Relaxed structures from a DFT study of these cases:
- tetrakis(dimethylamido)titanium adsorbed on a full inhibitor layer of bis(dimethylamino)dimethylsilane (bound by SiMe2(NMe2)2 + H* → SiC4H12N* + C2H7N; 2.1 per nm²) on amorphous SiO2 with 4.1 OH per nm²
- the reaction O-H* + Ti(NMe2)4 → O-Ti(NMe2)3* + HNMe2 (Ti(NMe2)4 = tetrakis(dimethylamido)titanium) at a full inhibitor layer of bis(dimethylamino)dimethylsilane (bound by SiMe2(NMe2)2 + H* → SiC4H12N* + C2H7N; 2.1 per nm²) on amorphous SiO2 with 4.1 OH per nm²
- the reaction O-[C4H12NSi]* + Ti(NMe2)4 → O-Ti(NMe2)3* + [C4H12NSi]NMe2 (Ti(NMe2)4 = tetrakis(dimethylamido)titanium) at a full inhibitor layer of bis(dimethylamino)dimethylsilane (bound by SiMe2(NMe2)2 + H* → SiC4H12N* + C2H7N; 2.1 per nm²) on amorphous SiO2 with 4.1 OH per nm²
- tetrakis(dimethylamido)titanium adsorbed on a full inhibitor layer of bis(dimethylamino)dimethylsilane (bound by SiMe2(NMe2)2 + H* → SiC4H12N* + C2H7N; 2.1 per nm²), less one molecule per cell, on amorphous SiO2 with 4.1 OH per nm²
- the reaction O-H* + Ti(NMe2)4 → O-Ti(NMe2)3* + HNMe2 (Ti(NMe2)4 = tetrakis(dimethylamido)titanium) at a full inhibitor layer of bis(dimethylamino)dimethylsilane (bound by SiMe2(NMe2)2 + H* → SiC4H12N* + C2H7N; 2.1 per nm²), less one molecule per cell, on amorphous SiO2 with 4.1 OH per nm²
- the reaction O-[C4H12NSi]* + Ti(NMe2)4 → O-Ti(NMe2)3* + [C4H12NSi]NMe2 (Ti(NMe2)4 = tetrakis(dimethylamido)titanium) at a full inhibitor layer of bis(dimethylamino)dimethylsilane (bound by SiMe2(NMe2)2 + H* → SiC4H12N* + C2H7N; 2.1 per nm²), less one molecule per cell, on amorphous SiO2 with 4.1 OH per nm²

They can include metastable forms and reference structures, such as a clean host or a free molecule. Learned potentials proposed many of the starting structures, and made any amorphous part.

A slab (C20H69N7O60Si32Ti), relaxed in r2SCAN+rVV10 with the first 34 atoms held:
189
Lattice="12.0481 0 0 -0.1842 12.0409 0 0 0 32.5" pbc="T T F"
H 6.495 8.504 6
H 1.397 2.37 6.221
H 5.891 4.253 6.189
H 11.44 11.547 6.236
O 0.269 11.591 6.618
O 0.771 2.226 6.933
O 8.161 3.645 7.092
H 10.633 4.226 7.212
Si 6.606 3.958 7.436
Si 6.571 8.685 7.449
Si 0.771 0.764 7.654
O 7.192 10.182 7.744
H 2.94 4.14 7.884
Si 9.444 3.98 8.027
O 5.941 2.668 8.148
O 7.549 7.546 8.092
O 5.076 8.57 8.086
O 2.237 0.405 8.21
O 6.488 5.182 8.481
O 9.145 0.083 8.704
O 11.695 0.874 8.784
O 9.067 5.368 8.81
O 3.884 10.753 8.875
O 9.703 2.679 8.951
Si 7.654 6.183 8.968
Si 7.948 10.878 9.001
Si 3.326 0.06 9.347
Si 10.2 1.178 9.301
Si 4.285 9.267 9.312
O 8.806 9.659 9.647
O 2.968 8.441 9.835
O 6.863 11.426 10.101
O 5.329 9.28 10.562
O 2.308 11.819 10.685
Si 3.02 4.3 9.337
O 3.021 5.894 9.48
O 4.476 1.162 9.663
Si 5.37 2.512 9.666
O 4.39 3.743 9.993
O 1.811 3.608 10.169
O 7.316 6.459 10.521
Si 2.85 7.027 10.589
O 6.565 2.623 10.777
O 10.342 1.074 10.902
Si 9.194 9.477 11.215
O 1.411 6.799 11.302
O 10.676 10.02 11.46
O 11.746 3.24 11.567
O 4.131 7.042 11.599
Si 1.315 3.32 11.688
O 9.014 7.968 11.739
Si 7.094 11.488 11.704
Si 10.498 2.299 11.949
O 9.079 3.144 11.867
Si 4.971 8.408 11.923
O 7.976 0.85 12.032
Si 7.607 2.414 12.002
Si 7.666 7.09 11.963
Si 2.005 0.298 12.135
O 8.151 10.342 12.106
O 1.991 1.933 12.225
O 0.304 11.854 12.326
O 6.415 7.983 12.511
O 1.678 4.587 12.664
O 5.842 11.363 12.716
Si 1.146 6.133 12.766
Si 11.428 10.616 12.761
O 3.992 9.277 12.862
O 7.962 5.965 13.059
O 11.671 6.165 13.336
O 0.306 9.392 13.26
O 2.727 11.618 13.267
O 10.785 1.776 13.439
O 7.063 2.765 13.482
H 9.325 3.891 13.587
O 1.907 7.181 13.764
O 10.332 11.209 13.817
Si 3.36 10.288 13.961
H 7.868 10.204 14.227
Si 1.128 8.511 14.346
Si 5.939 11.324 14.373
Si 10.284 0.654 14.496
O 9.303 4.239 14.49
Si 8.559 5.68 14.541
O 8.739 1.018 14.79
H 4.673 6.642 14.808
O 7.129 10.331 14.833
Si 7.371 1.902 14.859
Si 11.277 6.533 14.904
O 9.678 6.796 14.948
O 2.29 9.491 14.885
O 4.546 10.747 14.941
O 6.217 0.775 14.956
H 5.621 8.111 15.062
O 0.001 7.918 15.346
O 7.396 5.622 15.641
C 5.104 7.294 15.571
O 11.129 0.693 15.858
O 11.768 5.367 15.866
H 7.354 3.787 16.06
O 7.265 2.826 16.163
H 1.905 3.414 16.159
H 4.288 7.732 16.15
H 3.98 4.925 16.314
H 10.072 9.574 16.284
H 1.808 0.606 16.485
H 0.414 2.546 16.509
H 8.801 10.745 16.65
Si 6.328 6.429 16.662
H 4.829 3.457 16.831
H 2.597 11.208 16.823
C 1.134 3.257 16.919
H 7.714 8.403 17.003
C 9.758 10.345 16.992
H 10.058 3.31 17.064
N 0.54 10.96 17.123
H 4.576 0.705 17.209
C 4.477 4.443 17.158
H 6.084 10.756 17.21
Si 11.029 11.689 17.155
C 1.732 11.792 17.153
Si 0.29 4.85 17.334
H 2.23 6.365 17.324
H 1.579 9.178 17.477
H 9.064 4.681 17.573
N 5.557 5.278 17.657
C 7.35 7.609 17.66
H 1.606 2.8 17.792
H 11.902 9.106 17.837
H 7.212 11.974 17.844
C 9.825 3.96 17.91
H 3.727 4.289 17.942
C 0.737 9.742 17.89
H 5.788 1.72 17.983
C 1.444 6.122 18.044
H 9.572 9.863 17.955
H 8.224 7.126 18.103
C 6.441 11.241 18.129
H 2.148 0.124 18.164
C 5.007 0.976 18.183
H 0.921 7.049 18.285
N 11.015 4.629 18.403
H 6.771 8.077 18.46
H 3.71 9.455 18.543
C 10.891 0.671 18.675
H 9.856 1.021 18.695
H 11.538 1.549 18.737
H 9.368 3.345 18.694
H 6.606 3.76 18.711
H 4.437 7.842 18.726
H 6.93 10.467 18.73
H 4.224 1.444 18.783
C 6.158 4.75 18.868
H 0.967 9.941 18.95
N 5.371 11.872 18.869
H 1.936 5.766 18.952
H 6.937 5.42 19.234
H 10.037 6.281 19.32
C 3.928 8.659 19.262
H 11.053 0.067 19.573
C 10.742 5.466 19.551
H 2.966 8.253 19.613
H 5.4 4.653 19.657
H 11.657 5.913 19.937
H 8.053 0 20.419
H 10.296 4.871 20.357
N 4.729 9.166 20.355
Ti 4.967 11.063 20.54
H 5.767 7.361 20.706
H 1.248 11.692 20.885
H 2.845 1.752 20.97
C 5.168 8.115 21.241
H 2.061 10.144 21.195
N 3.331 11.799 21.204
H 4.559 1.573 21.379
C 2.048 11.201 21.463
C 7.72 11.914 21.492
C 3.561 1.159 21.561
H 4.316 7.582 21.693
N 6.4 11.402 21.768
H 8.504 11.24 21.869
H 8.066 0.852 21.97
H 5.781 8.522 22.047
H 1.769 11.281 22.526
H 3.323 1.32 22.623
C 6.156 11.248 23.185
H 5.142 10.879 23.365
H 6.858 10.533 23.641
H 6.451 0.16 23.726

A slab (C20H69N7O60Si32Ti), relaxed in r2SCAN+rVV10 with the first 34 atoms held:
189
Lattice="12.0481 0 0 -0.1842 12.0409 0 0 0 32.5" pbc="T T F"
H 6.495 8.504 6
H 1.397 2.37 6.221
H 5.891 4.253 6.189
H 11.44 11.547 6.236
O 0.269 11.591 6.618
O 0.771 2.226 6.933
O 8.161 3.645 7.092
H 10.633 4.226 7.212
Si 6.606 3.958 7.436
Si 6.571 8.685 7.449
Si 0.771 0.764 7.654
O 7.192 10.182 7.744
H 2.94 4.14 7.884
Si 9.444 3.98 8.027
O 5.941 2.668 8.148
O 7.549 7.546 8.092
O 5.076 8.57 8.086
O 2.237 0.405 8.21
O 6.488 5.182 8.481
O 9.145 0.083 8.704
O 11.695 0.874 8.784
O 9.067 5.368 8.81
O 3.884 10.753 8.875
O 9.703 2.679 8.951
Si 7.654 6.183 8.968
Si 7.948 10.878 9.001
Si 3.326 0.06 9.347
Si 10.2 1.178 9.301
Si 4.285 9.267 9.312
O 8.806 9.659 9.647
O 2.968 8.441 9.835
O 6.863 11.426 10.101
O 5.329 9.28 10.562
O 2.308 11.819 10.685
Si 3.005 4.292 9.334
O 3.01 5.889 9.464
O 4.474 1.161 9.662
Si 5.363 2.515 9.666
O 4.374 3.74 9.992
O 1.793 3.602 10.165
O 7.309 6.461 10.518
Si 2.853 7.021 10.572
O 6.535 2.631 10.796
O 10.346 1.097 10.904
Si 9.189 9.471 11.214
O 1.418 6.8 11.29
O 10.676 10.008 11.448
O 11.731 3.253 11.594
O 4.142 7.032 11.572
Si 1.297 3.314 11.685
O 9.009 7.963 11.742
Si 7.097 11.488 11.706
O 9.044 3.159 11.818
Si 4.982 8.395 11.913
O 7.962 0.856 12.022
Si 10.454 2.336 11.958
Si 7.602 2.426 12.003
Si 7.677 7.062 11.965
Si 2.002 0.297 12.131
O 8.155 10.343 12.109
O 1.984 1.931 12.228
O 0.305 11.848 12.323
O 6.411 7.942 12.526
O 1.687 4.581 12.655
Si 1.153 6.124 12.745
Si 11.44 10.598 12.74
O 5.853 11.342 12.732
O 3.997 9.247 12.866
O 7.996 5.909 13.03
O 0.333 9.374 13.219
O 11.673 6.174 13.29
O 2.729 11.606 13.258
O 10.742 1.765 13.436
O 7.045 2.725 13.498
H 4.849 5.918 13.563
O 1.917 7.161 13.757
O 10.361 11.173 13.822
Si 3.353 10.271 13.946
H 5.113 4.24 14.017
Si 1.133 8.496 14.319
H 7.868 10.193 14.333
C 4.753 5.206 14.381
Si 5.922 11.299 14.386
Si 10.264 0.621 14.468
H 3.686 5.116 14.597
Si 8.512 5.735 14.561
O 8.696 0.903 14.737
Si 7.367 1.827 14.843
O 9.203 4.29 14.756
Si 11.264 6.546 14.845
O 9.676 6.84 14.863
O 2.283 9.478 14.877
O 7.096 10.316 14.896
O 4.528 10.716 14.942
O 6.159 0.76 14.971
O -0.003 7.921 15.317
H 8.806 3.763 15.474
O 7.293 5.979 15.579
O 11.763 5.374 15.806
O 11.057 0.697 15.86
Si 5.688 5.772 15.869
H 5.388 8.193 15.882
H 1.53 0.861 16.083
O 7.489 2.755 16.15
H 4.131 3.309 16.094
H 10.276 9.511 16.172
H 6.762 3.427 16.434
H 2.56 11.648 16.384
C 5.108 7.388 16.568
H 4.028 7.435 16.719
H 8.917 10.525 16.679
C 1.879 0.125 16.808
H 1.529 3.201 16.843
C 9.93 10.204 16.94
H 11.918 2.669 17.033
N 5.651 4.438 17.028
H 2.326 6.066 17.041
C 4.486 3.554 17.095
N 0.643 11.21 17.104
Si 11.038 11.683 17.134
H 5.215 0.184 17.396
Si 0.119 5.095 17.389
C 0.633 3.325 17.455
H 5.596 7.6 17.523
H 1.92 9.587 17.468
H 5.539 10.53 17.525
H 4.765 2.618 17.589
H 2.231 0.66 17.706
H 3.662 4.001 17.665
H 9.438 6.855 17.743
C 1.546 6.217 17.793
H 1.285 7.276 17.775
H 9.049 4.352 17.909
H 9.849 9.653 17.881
C 1.109 10.137 17.96
C 5.033 11.347 18.06
H 11.021 7.48 18.218
H 0.3 9.431 18.162
H 3.989 11.047 18.202
H 6.982 5.444 18.316
C 6.149 4.743 18.372
N 10.833 5.397 18.426
H 9.704 1.001 18.529
H 0.872 2.991 18.467
C 10.263 6.732 18.461
H 7.252 0.967 18.567
C 10.692 0.556 18.672
H 10.293 3.388 18.717
C 9.835 4.375 18.679
H 7.653 11.345 18.689
H 1.971 5.986 18.773
H 11.386 1.349 18.949
H 6.508 3.828 18.855
H 1.496 10.5 18.926
H 5.364 5.18 19.002
H 4.097 8.922 19.026
C 7.204 0.054 19.186
H 2.953 2.214 19.347
N 5.664 11.63 19.331
H 9.874 6.962 19.461
H 10.44 11.905 19.517
H 9.346 4.555 19.644
H 2.672 8.257 19.84
C 3.71 8.59 19.991
H 4.579 2.133 20.05
H 7.64 0.277 20.161
H 1.232 0.605 20.166
C 3.516 1.994 20.267
H 4.29 7.703 20.298
N 3.263 0.654 20.743
Ti 4.511 11.419 20.83
H 3.223 2.75 21.014
N 3.789 9.644 20.971
C 1.869 0.447 21.051
H 1.514 11.471 21.406
H 1.519 1.145 21.827
H 6.577 10.08 22.051
H 2.222 8.934 22.201
C 3.283 9.226 22.26
N 5.53 11.871 22.379
H 3.836 8.36 22.655
C 6.55 10.916 22.757
H 7.551 11.374 22.766
H 4.847 1.634 22.967
H 3.366 10.036 22.99
C 5.633 0.948 23.283
H 6.582 1.505 23.323
H 6.37 10.501 23.761
H 5.41 0.623 24.312

A slab (C20H69N7O60Si32Ti), relaxed in r2SCAN+rVV10 with the first 34 atoms held:
189
Lattice="12.0481 0 0 -0.1842 12.0409 0 0 0 32.5" pbc="T T F"
H 6.495 8.504 6
H 1.397 2.37 6.221
H 5.891 4.253 6.189
H 11.44 11.547 6.236
O 0.269 11.591 6.618
O 0.771 2.226 6.933
O 8.161 3.645 7.092
H 10.633 4.226 7.212
Si 6.606 3.958 7.436
Si 6.571 8.685 7.449
Si 0.771 0.764 7.654
O 7.192 10.182 7.744
H 2.94 4.14 7.884
Si 9.444 3.98 8.027
O 5.941 2.668 8.148
O 7.549 7.546 8.092
O 5.076 8.57 8.086
O 2.237 0.405 8.21
O 6.488 5.182 8.481
O 9.145 0.083 8.704
O 11.695 0.874 8.784
O 9.067 5.368 8.81
O 3.884 10.753 8.875
O 9.703 2.679 8.951
Si 7.654 6.183 8.968
Si 7.948 10.878 9.001
Si 3.326 0.06 9.347
Si 10.2 1.178 9.301
Si 4.285 9.267 9.312
O 8.806 9.659 9.647
O 2.968 8.441 9.835
O 6.863 11.426 10.101
O 5.329 9.28 10.562
O 2.308 11.819 10.685
Si 3.004 4.294 9.334
O 3.005 5.89 9.466
O 4.472 1.163 9.661
Si 5.362 2.516 9.666
O 4.374 3.743 9.99
O 1.793 3.604 10.169
O 7.307 6.466 10.515
Si 2.852 7.022 10.575
O 6.532 2.631 10.797
O 10.346 1.097 10.904
Si 9.192 9.475 11.214
O 1.418 6.803 11.296
O 10.677 10.015 11.452
O 11.73 3.253 11.592
O 4.144 7.029 11.572
Si 1.295 3.316 11.688
O 9.013 7.967 11.739
Si 7.098 11.49 11.705
O 9.043 3.16 11.813
Si 4.984 8.392 11.913
O 7.963 0.857 12.022
Si 10.452 2.337 11.956
Si 7.601 2.427 12.002
Si 7.681 7.065 11.96
Si 2.005 0.298 12.131
O 8.156 10.345 12.109
O 1.985 1.932 12.229
O 0.307 11.851 12.327
O 6.413 7.938 12.526
O 1.677 4.584 12.66
Si 11.442 10.601 12.745
O 5.854 11.346 12.732
Si 1.147 6.129 12.751
O 3.999 9.245 12.863
O 8.012 5.905 13.013
O 0.336 9.378 13.221
O 11.666 6.186 13.295
O 2.736 11.605 13.254
O 10.74 1.766 13.434
O 7.045 2.727 13.498
H 4.854 5.767 13.525
O 1.912 7.16 13.768
O 10.365 11.175 13.831
Si 3.358 10.269 13.944
H 5.083 4.108 14.067
Si 1.132 8.501 14.325
H 7.885 10.216 14.343
C 4.744 5.098 14.381
Si 5.926 11.303 14.386
Si 10.263 0.626 14.469
Si 8.52 5.72 14.544
H 3.675 5.044 14.601
O 8.695 0.908 14.739
O 9.222 4.274 14.709
Si 7.366 1.833 14.845
Si 11.26 6.556 14.853
O 9.669 6.831 14.88
O 2.29 9.475 14.877
O 7.104 10.324 14.897
O 4.535 10.712 14.939
O 6.159 0.764 14.972
O -0.011 7.933 15.322
H 8.872 3.764 15.46
O 7.289 5.935 15.551
H 5.359 8.141 15.648
O 11.771 5.386 15.809
Si 5.682 5.74 15.837
H 1.574 0.735 15.882
O 11.053 0.718 15.863
O 7.496 2.756 16.154
H 4.163 3.262 16.215
H 10.216 9.569 16.245
H 2.585 11.545 16.326
H 1.692 3.31 16.403
C 5.098 7.402 16.411
H 6.789 3.432 16.452
H 4.021 7.462 16.578
C 1.903 0.068 16.679
H 0.141 2.607 16.798
H 8.896 10.605 16.808
C 9.915 10.27 17.025
N 0.654 11.192 17.049
N 5.664 4.475 17.068
Si 11.067 11.724 17.147
C 0.901 3.301 17.157
C 4.528 3.562 17.198
H 2.4 6.101 17.179
H 5.087 0.037 17.342
Si 0.228 5.01 17.338
H 5.605 7.709 17.328
H 2.246 0.682 17.525
H 5.769 10.545 17.535
H 10.114 3.316 17.634
H 9.044 4.724 17.603
H 1.921 9.604 17.579
H 4.848 2.657 17.726
H 3.7 4.007 17.762
H 1.22 7.255 17.785
C 1.546 6.216 17.853
H 9.872 9.722 17.971
C 1.109 10.203 18.009
C 5.052 11.226 18.02
H 1.322 2.91 18.086
H 4.098 10.698 18.105
C 9.82 4.208 18.188
H 7.002 5.56 18.284
H 0.296 9.522 18.274
C 6.174 4.858 18.387
N 10.963 5.067 18.442
H 9.866 6.891 18.52
H 7.015 1.09 18.561
C 10.847 0.64 18.696
H 9.806 0.974 18.688
H 11.48 1.519 18.83
H 6.543 3.973 18.918
H 1.897 6.028 18.871
H 1.495 10.659 18.936
H 7.58 11.558 18.856
H 5.393 5.326 19.001
H 9.361 3.879 19.129
C 10.575 6.292 19.116
C 7.014 0.225 19.245
H 3.396 1.605 19.332
H 11.448 6.911 19.328
H 4.199 7.87 19.27
N 5.523 11.655 19.322
H 10.794 12.039 19.573
H 5.624 8.783 19.796
H 1.734 1.402 19.925
H 10.089 6.062 20.071
C 4.671 8.364 20.134
H 7.34 0.561 20.23
C 2.785 1.525 20.232
H 2.02 8.412 20.173
N 3.818 9.396 20.678
H 2.851 2.481 20.777
Ti 4.471 11.203 20.846
H 4.892 7.579 20.877
N 3.232 0.42 21.038
C 2.521 8.876 21.038
H 1.87 9.67 21.409
H 2.593 8.103 21.82
H 1.406 0.051 22.051
H 6.368 9.423 22.227
C 2.465 0.27 22.255
N 5.639 11.386 22.354
H 5.297 1.329 22.765
C 6.498 10.326 22.828
H 7.559 10.615 22.776
H 2.501 1.181 22.872
H 2.678 11.491 22.864
C 5.97 0.553 23.133
H 6.998 0.944 23.081
H 6.284 10.064 23.875
H 5.746 0.38 24.197

A slab (C20H69N7O60Si32Ti), relaxed in r2SCAN+rVV10 with the first 34 atoms held:
189
Lattice="12.0481 0 0 -0.1842 12.0409 0 0 0 32.5" pbc="T T F"
H 6.495 8.504 6
H 1.397 2.37 6.221
H 5.891 4.253 6.189
H 11.44 11.547 6.236
O 0.269 11.591 6.618
O 0.771 2.226 6.933
O 8.161 3.645 7.092
H 10.633 4.226 7.212
Si 6.606 3.958 7.436
Si 6.571 8.685 7.449
Si 0.771 0.764 7.654
O 7.192 10.182 7.744
H 2.94 4.14 7.884
Si 9.444 3.98 8.027
O 5.941 2.668 8.148
O 7.549 7.546 8.092
O 5.076 8.57 8.086
O 2.237 0.405 8.21
O 6.488 5.182 8.481
O 9.145 0.083 8.704
O 11.695 0.874 8.784
O 9.067 5.368 8.81
O 3.884 10.753 8.875
O 9.703 2.679 8.951
Si 7.654 6.183 8.968
Si 7.948 10.878 9.001
Si 3.326 0.06 9.347
Si 10.2 1.178 9.301
Si 4.285 9.267 9.312
O 8.806 9.659 9.647
O 2.968 8.441 9.835
O 6.863 11.426 10.101
O 5.329 9.28 10.562
O 2.308 11.819 10.685
Si 3.007 4.297 9.337
O 2.998 5.892 9.48
O 4.477 1.164 9.664
Si 5.376 2.517 9.687
O 4.379 3.744 9.989
O 1.79 3.609 10.166
O 7.317 6.465 10.518
Si 2.84 7.027 10.59
O 10.303 1.071 10.907
O 6.518 2.634 10.869
Si 9.212 9.475 11.206
O 1.396 6.795 11.304
O 10.703 10.011 11.419
O 11.725 3.213 11.586
O 4.132 7.03 11.588
Si 1.294 3.313 11.683
O 9.019 7.97 11.741
Si 7.092 11.465 11.7
O 9.042 3.127 11.907
Si 4.96 8.409 11.911
Si 10.46 2.287 11.969
Si 7.662 7.099 11.956
Si 2.011 0.309 12.131
O 7.891 0.843 12.109
Si 7.563 2.417 12.115
O 8.202 10.369 12.097
O 2 1.943 12.224
O 0.3 11.886 12.306
O 6.414 8.001 12.488
O 1.657 4.582 12.662
Si 11.453 10.618 12.713
O 5.825 11.204 12.658
Si 1.128 6.128 12.768
O 3.924 9.266 12.802
O 7.934 5.962 13.049
O 0.376 9.41 13.164
O 2.728 11.629 13.27
O 11.671 6.132 13.391
O 10.744 1.751 13.459
O 7.149 2.779 13.646
H 9.249 3.841 13.721
O 1.894 7.181 13.755
O 10.361 11.167 13.798
Si 3.354 10.277 13.93
Si 1.132 8.537 14.297
H 7.941 10.227 14.262
Si 5.944 11.237 14.307
H 4.671 7.082 14.405
Si 10.283 0.597 14.502
Si 8.524 5.727 14.541
O 9.331 4.321 14.555
O 6.17 0.717 14.765
O 8.743 0.913 14.844
O 7.156 10.294 14.817
Si 11.232 6.611 14.916
O 9.638 6.869 14.909
H 5.892 8.264 14.942
O 2.291 9.49 14.869
O 4.564 10.665 14.907
Si 7.358 1.794 14.995
H 1.677 3.633 15.248
C 5.165 7.524 15.273
O -0.048 8.017 15.272
H 4.236 4.687 15.598
O 7.384 5.75 15.652
O 11.175 0.625 15.842
H 1.75 0.678 15.894
H 4.402 8.052 15.851
H 2.692 6.568 15.977
H 10.215 9.551 16.012
O 11.659 5.573 16.06
C 1.469 3.509 16.316
Si 5.961 6.237 16.333
O 7.204 2.423 16.434
H 0.674 2.764 16.402
H 10.415 3.677 16.521
H 5.49 3.845 16.523
C 4.879 4.746 16.48
H 2.792 11.595 16.503
C 2.015 0.027 16.727
H 2.372 3.112 16.777
H 9.009 10.559 16.826
C 2.149 6.515 16.918
C 10.027 10.161 16.895
N 0.814 11.049 16.928
H 5.715 0.328 17.025
H 9.688 2.153 17.025
Si 0.91 5.137 16.995
H 8.238 4.12 17.057
H 1.649 7.47 17.078
H 8.31 7.562 17.099
H 6.468 10.881 17.147
Si 11.222 11.568 17.068
C 9.971 3.148 17.361
H 4.237 4.757 17.358
H 7.189 8.885 17.442
H 2.176 9.578 17.529
H 2.168 0.658 17.621
H 2.877 6.398 17.721
C 6.006 11.69 17.729
H 4.418 1.67 17.815
N 6.442 6.931 17.85
C 7.53 7.898 17.781
H 10.055 9.505 17.769
N 8.78 3.848 17.875
C 1.258 10.056 17.889
H 9.71 5.741 18.023
H 0.5 9.279 18.016
H 10.712 3.062 18.15
H 5.215 11.232 18.347
Ti 7.311 2.261 18.473
H 5.003 8.377 18.477
N 7.166 0.332 18.555
H 3.559 3.021 18.554
N 0.405 4.999 18.64
C 9.091 5.069 18.623
C 11.144 0.345 18.717
C 4.357 2.284 18.714
H 11.719 6.967 18.686
H 4.592 6.685 18.817
C 5.416 7.396 18.764
H 7.981 8.029 18.774
H 10.122 0.699 18.856
H 11.823 1.185 18.878
H 8.155 5.57 18.867
H 1.477 10.487 18.88
N 5.606 2.947 18.99
H 1.133 3.057 18.955
H 8.063 10.608 18.95
C 0.129 6.232 19.353
H 4.035 1.639 19.549
C 0.933 3.972 19.514
H 9.632 4.828 19.533
C 7.568 11.431 19.482
H 11.16 11.649 19.502
H 4.728 4.746 19.615
H 1.037 6.685 19.784
H 5.829 7.498 19.776
H 10.163 2.904 19.963
C 5.436 3.988 19.976
H 1.872 4.274 20.008
H 6.798 10.972 20.124
H 8.305 11.914 20.119
N 8.154 2.342 20.239
H 6.382 4.486 20.193
H 11.475 6.053 20.175
H 0.215 3.733 20.308
C 9.47 2.628 20.751
H 5.027 3.594 20.92
H 6.346 1.564 21.008
H 9.897 1.748 21.261
C 7.326 1.894 21.349
H 9.452 3.441 21.496
H 7.796 1.055 21.883
H 7.187 2.7 22.085

A slab (C18H62N6O60Si32Ti), relaxed in r2SCAN+rVV10 with the first 34 atoms held:
179
Lattice="12.0481 0 0 -0.1842 12.0409 0 0 0 32.5" pbc="T T F"
H 6.495 8.504 6
H 1.397 2.37 6.221
H 5.891 4.253 6.189
H 11.44 11.547 6.236
O 0.269 11.591 6.618
O 0.771 2.226 6.933
O 8.161 3.645 7.092
H 10.633 4.226 7.212
Si 6.606 3.958 7.436
Si 6.571 8.685 7.449
Si 0.771 0.764 7.654
O 7.192 10.182 7.744
H 2.94 4.14 7.884
Si 9.444 3.98 8.027
O 5.941 2.668 8.148
O 7.549 7.546 8.092
O 5.076 8.57 8.086
O 2.237 0.405 8.21
O 6.488 5.182 8.481
O 9.145 0.083 8.704
O 11.695 0.874 8.784
O 9.067 5.368 8.81
O 3.884 10.753 8.875
O 9.703 2.679 8.951
Si 7.654 6.183 8.968
Si 7.948 10.878 9.001
Si 3.326 0.06 9.347
Si 10.2 1.178 9.301
Si 4.285 9.267 9.312
O 8.806 9.659 9.647
O 2.968 8.441 9.835
O 6.863 11.426 10.101
O 5.329 9.28 10.562
O 2.308 11.819 10.685
Si 3.009 4.302 9.335
O 2.988 5.896 9.484
O 4.473 1.167 9.664
Si 5.368 2.52 9.674
O 4.383 3.752 9.987
O 1.801 3.605 10.166
O 7.32 6.465 10.52
Si 2.836 7.03 10.596
O 6.534 2.639 10.822
O 10.317 1.079 10.904
Si 9.199 9.481 11.214
O 1.4 6.8 11.325
O 10.68 10.032 11.454
O 11.736 3.239 11.564
O 4.131 7.031 11.589
Si 1.306 3.319 11.685
O 9.012 7.976 11.747
Si 7.093 11.486 11.698
Si 10.472 2.314 11.942
O 9.054 3.151 11.869
Si 4.969 8.401 11.915
Si 7.671 7.083 11.967
Si 2.008 0.307 12.132
O 7.916 0.861 12.077
Si 7.58 2.436 12.054
O 8.176 10.367 12.104
O 1.997 1.941 12.226
O 0.3 11.884 12.318
O 6.41 7.971 12.512
O 1.677 4.582 12.667
Si 11.435 10.637 12.749
O 5.823 11.27 12.665
Si 1.142 6.126 12.79
O 3.956 9.26 12.832
O 7.982 5.941 13.042
O 0.34 9.418 13.213
O 2.73 11.621 13.263
O 10.752 1.796 13.435
O 11.688 6.112 13.418
O 7.098 2.802 13.559
H 9.338 3.855 13.734
O 1.897 7.189 13.778
O 10.356 11.22 13.831
Si 3.357 10.279 13.94
H 7.916 10.241 14.215
Si 1.122 8.538 14.324
Si 5.939 11.285 14.313
Si 10.279 0.67 14.498
O 9.283 4.264 14.605
Si 8.529 5.701 14.557
H 4.661 7.406 14.734
O 6.165 0.756 14.819
O 8.731 0.996 14.808
O 7.174 10.371 14.818
Si 7.346 1.862 14.907
Si 11.248 6.582 14.947
O 9.654 6.83 14.929
O 2.285 9.503 14.881
O 4.563 10.701 14.91
O -0.044 7.997 15.306
H 5.993 8.432 15.301
H 4.43 4.761 15.394
O 7.357 5.792 15.617
C 5.239 7.708 15.611
H 1.928 3.629 15.691
O 11.158 0.765 15.835
H 1.761 0.809 15.881
O 11.683 5.533 16.077
H 2.612 6.749 16.201
O 7.184 2.587 16.312
H 4.55 8.22 16.289
H 10.28 9.702 16.283
C 4.826 4.831 16.413
Si 6.017 6.246 16.438
H 2.77 11.653 16.408
H 5.296 3.88 16.647
C 2.051 0.153 16.702
H 0.737 2.844 16.723
C 1.54 3.585 16.713
H 9.028 10.747 16.973
N 0.805 11.248 17.005
H 3.978 4.973 17.077
C 2.045 6.655 17.127
C 10.053 10.386 17.104
Si 11.231 11.822 17.143
H 5.472 11.92 17.13
H 9.345 3.541 17.229
Si 0.843 5.235 17.17
H 2.354 3.235 17.35
H 1.503 7.586 17.293
H 6.644 10.603 17.28
H 8.555 7.087 17.396
H 2.32 0.782 17.566
H 2.124 9.733 17.591
C 6.104 11.377 17.841
H 2.757 6.551 17.95
N 6.591 6.662 18.024
H 7.675 8.498 18.006
H 10.079 9.811 18.033
C 1.247 10.265 17.977
Ti 7.004 2.082 18.134
C 7.83 7.415 18.14
H 0.463 9.528 18.165
C 9.328 3.828 18.28
H 9.108 4.903 18.335
H 11.096 6.938 18.415
N 7.189 0.239 18.53
H 5.433 10.866 18.549
C 11.17 0.826 18.662
H 10.157 1.235 18.717
H 11.869 1.666 18.67
H 10.329 3.674 18.693
N 0.154 5.185 18.743
H 4.677 6.58 18.89
H 5.391 8.203 18.881
H 1.533 10.717 18.943
N 8.336 3.066 19.019
C 5.614 7.129 18.99
N 5.381 2.495 19.081
H 5.888 4.537 19.098
H 8.27 7.268 19.135
H 4.15 4.207 19.217
C 11.502 6.349 19.242
H 4.55 0.576 19.307
H 8.308 10.805 19.295
H 3.385 1.902 19.404
H 1.218 3.5 19.398
C 5.149 3.854 19.52
H 11.347 0.237 19.567
C 7.689 11.647 19.632
C 4.412 1.597 19.66
C 0.675 4.354 19.804
H 0.104 7.004 19.844
H 10.656 6.049 19.874
H 5.98 6.97 20.013
H 8.521 0.32 20.141
C 8.347 3.365 20.431
H 11.907 3.963 20.429
H 6.968 11.248 20.362
H 1.36 4.904 20.47
H 5.195 3.928 20.618
H 8.197 4.441 20.61
H 4.474 1.591 20.76
H 9.312 3.087 20.88
H 7.558 2.818 20.951
